Relaxed structures: Mg3Ge2

Films of Mg3Ge2 were cut with (100) or (101) faces. Each has the bulk's composition, and bare surfaces. The in-plane lattice was held at the bulk's, and all atoms relaxed.

Mg3Ge2 (P43212), relaxed in r2SCAN:
{"group": "P4_32_12", "cell": {"a": 5.307, "c": 13.945}, "sites": [["Ge", "8b", 0.1014, 0.183, 0.8035], ["Mg", "4a", 0.135, 0.135, 0], ["Mg", "8b", 0.0971, 0.3684, 0.3848]]}

The (100) surface of Mg3Ge2 (P43212), 8.0 Å film, relaxed in r2SCAN:
30
Lattice="5.307 0 0 0 13.943 0 0 0 20.2302" pbc="T T F"
Ge 2.432 6.044 6.265
Mg 5.049 5.549 6.767
Ge 2.393 0.828 6.899
Mg 2.342 3.462 7.12
Mg 1.152 8.367 7.093
Mg 5.064 1.602 7.703
Ge 3.758 7.817 7.761
Mg 1.082 12.571 8.063
Mg 3.793 10.487 8.502
Ge 3.734 13.204 8.5
Ge 0.258 4.086 9.03
Mg 2.886 5.378 9.283
Ge 1.151 10.012 9.289
Mg 0.261 7.028 9.558
Mg 2.365 1.42 9.675
Mg 2.943 8.392 10.555
Mg 5.046 0.057 10.672
Ge 4.156 3.041 10.941
Mg 2.421 12.35 10.947
Ge 5.049 11.057 11.201
Mg 1.514 3.515 11.729
Ge 1.573 6.233 11.731
Mg 4.225 5.599 12.167
Ge 1.549 0.846 12.469
Mg 0.243 8.574 12.527
Mg 4.155 1.395 13.137
Mg 2.965 10.434 13.11
Ge 2.914 7.8 13.331
Mg 0.258 12.52 13.463
Ge 2.875 13.016 13.965

The (101) surface of Mg3Ge2 (P43212), 9.9 Å film, relaxed in r2SCAN:
40
Lattice="14.9189 0 0 0 5.307 0 0 0 21.8315" pbc="T T F"
Mg 4.293 0.872 6.634
Ge 14.237 3.025 6.67
Mg 11.7 2.191 6.776
Ge 4.556 3.591 6.82
Mg 1.964 2.945 6.889
Mg 0.182 0.348 7.005
Ge 10.103 4.458 7.295
Mg 7.348 4.715 7.693
Ge 6.34 2.162 7.889
Mg 9.068 1.898 8.147
Mg 12.624 4.522 8.539
Ge 2.417 0.917 8.753
Mg 14.612 2.365 9.295
Ge 11.468 1.577 9.506
Mg 4.914 0.771 9.706
Mg 3.063 3.523 9.735
Ge 0.527 5.062 9.919
Mg 10.022 4.501 10.042
Mg 6.737 3.145 10.417
Ge 7.491 0.482 10.531
Ge 12.471 3.136 11.3
Mg 13.225 0.491 11.415
Mg 9.94 1.847 11.79
Ge 4.516 2.409 11.913
Mg 1.979 0.869 12.097
Mg 0.129 3.425 12.126
Ge 8.494 4.23 12.325
Mg 5.349 5.018 12.537
Ge 2.626 3.571 13.078
Mg 7.337 1.869 13.292
Mg 10.894 4.552 13.684
Ge 13.621 4.816 13.942
Mg 12.614 2.061 14.138
Ge 9.858 1.805 14.537
Mg 4.86 3.002 14.827
Mg 3.079 0.292 14.942
Ge 0.486 0.938 15.012
Mg 8.262 4.844 15.055
Ge 5.725 0.372 15.162
Mg 0.75 3.525 15.198

The (101) surface of Mg3Ge2 (P43212), 9.9 Å film, relaxed in PBEsol:
40
Lattice="14.9055 0 0 0 5.3057 0 0 0 21.8315" pbc="T T F"
Mg 4.15 1.011 6.636
Ge 14.234 3.083 6.678
Mg 11.737 2.101 6.807
Mg 0.203 0.46 6.872
Mg 1.946 3.175 7.114
Ge 10.192 4.456 7.311
Ge 4.565 3.764 7.357
Mg 7.422 4.68 7.641
Ge 6.434 2.083 7.752
Mg 9.106 1.877 8.23
Mg 12.702 4.536 8.546
Ge 2.328 0.959 8.831
Mg 14.539 2.248 9.32
Ge 11.508 1.552 9.549
Mg 4.92 0.615 9.571
Ge 0.428 4.914 9.865
Mg 3.003 3.492 9.98
Mg 10.071 4.442 10.063
Mg 6.659 3.131 10.29
Ge 7.497 0.479 10.461
Ge 12.446 3.132 11.371
Mg 13.285 0.478 11.541
Mg 9.873 1.789 11.769
Mg 2.035 0.839 11.851
Ge 4.61 2.261 11.966
Mg 0.118 3.268 12.26
Ge 8.435 4.204 12.282
Mg 5.405 4.901 12.512
Ge 2.71 3.612 13
Mg 7.242 1.883 13.286
Mg 10.838 4.53 13.602
Ge 13.51 4.735 14.08
Mg 12.522 2.027 14.19
Ge 0.473 1.111 14.475
Ge 9.752 1.803 14.52
Mg 3.092 0.522 14.718
Mg 4.835 3.113 14.959
Mg 8.206 4.754 15.025
Ge 5.709 0.43 15.153
Mg 0.888 3.664 15.195
